Tetragonal Fr2MgH4 from first principles

The starting structure is a guess, made by putting other elements into another crystal's structure, with its cell estimated from like compounds, by learned potentials and a fit to DFT's volumes.

The geometry is from r2SCAN (our DFT code, 500 eV cutoff) under symmetry constraints. Single-point runs followed with the hybrid HSE06 (our DFT code) and AM05+SOC (VASP). Values from PBEsol (our DFT code) follow a separate relaxation.

Computing times, on virtual CPUs of a shared AMD EPYC server
Method | k-points | One run
r2SCAN (our DFT code) | 6×6×6 | 27 s on 1 CPU
PBEsol (our DFT code) | 6×6×6 | 18 s on 1 CPU
AM05+SOC (VASP) | 6×6×6 | not given
r2SCAN+SOC (our DFT code) | 6×6×6 | 40 s on 1 CPU
DD-r2SCANH (VASP) | 3×3×3 | not given
HSE06 (our DFT code) | 4×4×4 | 42 s on 1 CPU
One run is the wall time to compute the 7-atom cell from scratch, at fixed geometry with those k-points, plus any analysis of its bands, orbitals and charges, which differs between methods. One run of DD-r2SCANH (VASP) leaves out the run for its permittivity. Semilocal runs correct the energies, forces and stresses of HSE06 (our DFT code) for a coarse k-mesh, and a single run's time leaves them out.

The HSE06 k-mesh is coarse, which can put its gap about 0.05 eV off.

Tetragonal, I4/mmm (No. 139), with a = 4.349 Å, c = 15.231 Å
H 4c (0, 1/2, 0), 4e (0, 0, 0.1262)
Mg 2a (0, 0, 0)
Fr 4e (0, 0, 0.3526)

Property | Method and value
Band gap (eV) | r2SCAN gives 3.26, HSE06 gives 3.67, PBEsol gives 2.57, AM05+SOC gives 2.56
Formation energy (eV/atom) | r2SCAN gives −0.276, PBEsol gives −0.230
Volume per atom (Å³) | r2SCAN gives 20.57, PBEsol gives 19.52
Mean static permittivity | r2SCAN gives 11.4, PBEsol gives 10.1
Bulk modulus (GPa) | PBEsol gives 17
Harmonic-mean electron mass (m_e) | r2SCAN gives 0.399, HSE06 gives 0.384, PBEsol gives 0.362
Harmonic-mean hole mass (m_e) | r2SCAN gives 0.99, HSE06 gives 0.92, PBEsol gives 0.82
Mean electronic permittivity | r2SCAN gives 3.63, PBEsol gives 4.24
Shear modulus (GPa) | PBEsol gives 13
Debye temperature from elasticity (K) | PBEsol gives 186
Highest TO phonon at Γ (cm⁻¹) | r2SCAN gives 1066, PBEsol gives 1039

In r2SCAN the gap is indirect; the valence edge is mainly H s. The hybrid DD-r2SCANH in the program VASP disagrees on the band gap, giving 4.87 eV. The machine-learned potential PET-MAD-S 1.6 has no result, as it relaxes the parent to another structure.

At 0 K, r2SCAN finds no imaginary vibration at the zone centre.